Relaxed structures: AuLa on amorphous SiO2

The learned potential PET-MAD made the oxide and the electrode by melting and quenching. DFT then relaxed the atoms toward forces of 0.1 eV/Å.

A periodic stack of oxide and electrode (Au23La22O68Si34), relaxed in r2SCAN:
147
Lattice="10.5 0 0 0 10.5 0 0 0 26.9364" pbc="T T T"
O 7.308 7.569 0.146
O 5.812 5.376 0.389
Si 3.808 8.439 0.504
Si 5.604 3.819 0.768
O 7.087 3.177 0.91
O 9.748 3.894 0.961
O 7.607 10.084 0.996
Si 0.635 4.743 1.066
Si 6.3 6.748 1.1
O 4.994 7.681 1.305
O 1.943 3.874 1.444
O 3.132 9.48 1.522
Si 8.493 3.202 1.734
O 2.973 1.595 2.016
O 8.918 1.671 2.011
O 4.614 3.705 2.053
O 0.407 5.875 2.199
Si 8.29 0.212 2.316
Si 3.094 3.173 2.329
O 7.11 6.377 2.456
Si 2.877 0.108 2.637
O 9.448 9.676 2.743
O 8.158 4.003 3.107
O 1.419 10.345 3.25
O 7.215 0.393 3.512
Si 7.777 5.485 3.644
Si 0.234 6.348 3.736
O 3.965 0.059 3.828
O 0.575 7.915 3.831
Si 0.183 9.462 3.759
O 2.84 3.528 3.888
O 9.176 6.126 4.182
O 5.12 7.59 4.451
O 1.355 5.606 4.651
O 6.63 5.367 4.807
O 0.409 2.045 4.934
Si 7.046 0.458 5.126
Si 2.557 4.606 5.064
O 10.245 9.97 5.241
Si 5.337 6.199 5.321
Si 4.17 0.457 5.382
O 3.962 5.354 5.438
O 5.632 1.2 5.479
O 6.878 9.399 5.634
Si 9.966 0.971 5.789
O 8.358 1.206 5.764
Si 5.505 8.532 5.756
O 2.917 1.286 5.96
Si 1.557 2.158 6.145
O 4.306 9.531 6.172
O 2.018 3.71 6.331
O 5.74 7.151 6.672
O 0.465 1.292 7.124
La 7.454 7.632 8.776
La 0.677 10.327 9.266
Au 8.293 0.098 9.536
La 8.85 3.443 9.589
La 1.612 5.517 9.562
Au 6.066 5.102 9.913
La 4.454 2.477 10.129
Au 5.651 10.009 10.122
Au 1.485 2.53 10.3
Au 9.4 6.209 10.723
La 4.365 7.548 11.021
Au 1.223 8.051 11.246
Au 10.014 1.183 11.906
Au 3.197 4.983 12.069
La 7.056 1.489 12.188
La 8.906 8.755 12.392
La 2.438 0.195 12.663
La 0.311 4.021 12.776
La 7.023 5.104 12.878
Au 5.752 9.515 13.125
Au 4.551 2.77 13.164
Au 4.847 6.979 13.973
La 1.786 7.027 14.154
Au 9.178 6.484 14.677
Au 2.345 2.568 14.864
La 9.779 1.425 15.115
Au 7.017 2.986 15.252
La 4.87 0.731 15.648
Au 1.804 10.188 15.551
La 6.894 8.361 15.729
Au 0.372 4.406 15.826
La 4.491 4.711 15.877
Au 3.635 8.127 16.557
La 0.394 7.972 17.055
Au 7.551 0.751 17.227
La 8.478 4.984 17.46
Au 2.192 5.585 17.58
La 1.866 2.472 17.829
Au 10.199 0.21 17.88
Au 6.085 6.63 18.106
Au 5.267 9.628 18.463
Au 4.5 4.342 18.8
O 9.56 6.7 19.053
La 8.017 8.896 19.264
La 5.919 1.929 19.459
La 3.476 7.43 19.596
Si 0.893 9.256 19.718
O 1.277 2.388 20.416
Si 10.348 6.505 20.447
O 2.113 10.297 20.472
O 0.411 4.972 20.591
O 1.073 7.55 20.668
O 10.1 9.582 20.903
Si 1.922 1.136 21.326
Si 0.497 3.553 21.293
O 9.517 2.975 21.506
O 9.184 6.694 21.627
O 3.194 1.916 22.032
O 6.956 2.718 21.965
O 4.011 7.186 22.266
Si 8.479 2.18 22.421
O 6.852 7.669 22.421
Si 10.086 10.265 22.352
O 8.684 0.604 22.464
O 0.834 0.801 22.501
O 1.317 3.641 22.704
O 3.752 4.58 22.66
Si 8.096 6.65 22.798
Si 2.865 3.236 22.965
O 7.384 5.21 22.987
Si 5.374 7.751 23.078
Si 7.007 3.703 23.342
Si 3.798 5.992 23.451
O 5.065 9.224 23.635
O 10.118 9.258 23.582
O 8.336 2.903 23.893
O 5.171 6.536 24.195
O 8.773 7.108 24.204
O 5.729 3.518 24.264
O 3.21 2.823 24.492
O 2.607 6.018 24.53
Si 9.821 8.224 24.762
O 5.077 1.007 24.888
Si 4.7 2.55 25.064
Si 5.312 9.933 25.071
O 0.73 7.617 25.202
O 6.835 9.651 25.486
Si 1.788 6.594 25.819
O 9.236 8.974 26.073
O 4.337 9.302 26.18
O 4.778 3.004 26.59
O 0.978 5.419 26.574
Si 7.749 9.071 26.681
O 2.762 7.339 26.875

A periodic stack of oxide and electrode (Au23La22O68Si34), relaxed in r2SCAN:
147
Lattice="10.5 0 0 0 10.5 0 0 0 27.4721" pbc="T T T"
O 4.781 1.542 0.241
Si 9.23 7.58 0.931
O 7.757 8.277 1.02
O 2.723 0.409 1.239
Si 6.248 8.829 1.22
Si 5.339 1.313 1.738
O 9.536 6.149 1.672
O 10.231 8.599 1.663
O 6.092 10.376 1.823
O 5.575 7.752 2.207
O 6.037 2.687 2.336
O 0.625 0.391 2.405
O 1.587 5.913 2.713
Si 2.19 0.836 2.754
Si 10.235 9.664 2.84
O 4.055 1.629 2.853
O 3.799 4.334 2.93
Si 10.477 5.704 2.934
Si 4.755 3.1 3.32
O 10.303 4.146 3.315
O 8.724 10.113 3.3
O 1.667 2.248 3.478
Si 2.841 5.464 3.665
Si 5.302 7.327 3.709
O 3.808 6.756 3.869
O 2.745 10.241 3.887
Si 0.282 2.839 4.146
O 9.405 1.962 4.17
O 9.936 6.614 4.172
O 0.4 9.075 4.197
O 6.4 6.268 4.304
Si 8.588 0.639 4.554
O 5.489 8.66 4.626
O 5.18 3.218 4.848
O 7.024 0.859 4.913
O 2.282 4.957 5.077
Si 3.072 10.206 5.459
O 4.301 0.765 5.67
O 0.636 3.057 5.726
Si 0.203 9.502 5.728
Si 9.869 6.674 5.777
Si 6.829 6.154 5.876
O 9.402 10.489 5.856
Si 5.891 0.777 6.085
O 8.287 6.796 6.209
Si 5.264 8.585 6.24
O 1.581 10.284 6.226
O 6.848 4.605 6.279
O 3.641 8.886 6.329
Si 5.58 3.582 6.393
O 0.057 5.421 6.431
Si 1.424 4.427 6.454
O 10.442 8.076 6.461
O 5.785 7.129 6.711
O 6.109 9.843 6.853
O 6.121 2.109 7
O 4.46 4.158 7.304
La 0.164 1.938 8.265
La 8.508 7.942 8.799
La 2.406 9.159 8.882
La 3.223 4.759 9.154
Au 0.764 6.669 9.632
Au 2.734 1.65 9.742
La 5.972 2.242 9.745
Au 6.615 5.432 9.669
Au 5.613 8.335 10.066
Au 10.264 10.004 10.115
Au 8.727 1.833 10.833
La 9.159 4.87 11.081
Au 3.263 7.368 11.292
Au 1.71 4.999 11.909
La 7.583 9.503 12.023
La 4.089 10.444 12.039
Au 4.163 3.266 12.061
La 0.937 2.092 12.224
La 5.755 6.11 12.439
La 0.637 8.087 12.482
La 6.983 2.714 13.326
Au 8.616 6.779 13.537
Au 4.291 8.277 14.174
Au 1.944 10.369 14.212
La 2.628 5.705 14.754
Au 6.243 10.473 14.755
La 9.499 0.134 15.07
La 4.046 2.104 15.333
Au 0.938 2.668 15.305
Au 5.595 4.732 15.487
Au 0.269 7.433 15.706
La 6.822 7.663 15.85
La 9.241 4.711 15.955
Au 7.172 2.397 16.284
La 2.982 9.241 16.857
Au 2.743 4.038 17.418
Au 4.16 6.666 17.437
Au 10.038 9.223 17.755
Au 4.03 1.453 18.227
Au 8.377 6.415 18.241
La 7.197 0.259 18.334
La 0.768 1.735 18.282
La 5.822 4.41 18.503
La 1.096 6.365 18.641
Au 8.687 3.228 18.654
Si 0.031 9.064 20.061
O 0.362 0.19 20.525
O 7.509 10.353 20.457
O 1.481 8.358 20.702
O 6.821 7.824 20.882
O 2.561 6.118 21.244
O 9.404 8.625 21.22
O 5.143 5.681 21.322
Si 7.84 9.077 21.324
O 4.152 8.139 21.428
Si 5.533 7.277 21.663
Si 2.584 7.723 21.668
O 1.035 2.283 21.78
Si 0.478 0.772 22.017
O 3.241 3.703 21.977
Si 3.715 5.241 22.015
Si 1.876 3.258 22.756
O 7.517 9.351 22.905
O 9.684 0.67 23.047
O 1.39 10.375 23.081
O 0.991 4.561 23.194
O 5.898 7.339 23.249
O 2.284 7.766 23.274
O 3.803 5.703 23.573
Si 6.761 8.481 24.01
O 2.238 2.473 24.123
Si 0.133 10.388 24.173
Si 2.977 6.828 24.418
O 9.909 6.154 24.65
Si 0.649 5.102 24.706
O 10.198 8.937 24.739
O 5.741 9.406 24.871
O 7.844 7.773 24.986
O 1.883 5.995 25.275
Si 9.419 7.589 25.271
O 0.425 0.962 25.375
Si 1.34 2.315 25.472
O 3.823 7.709 25.467
O 0.501 3.727 25.608
Si 4.61 9.033 25.963
O 3.548 10.238 26.229
O 2.362 2.091 26.705
O 9.635 7.452 26.861
Si 3.313 0.932 27.304
O 5.394 8.751 27.343
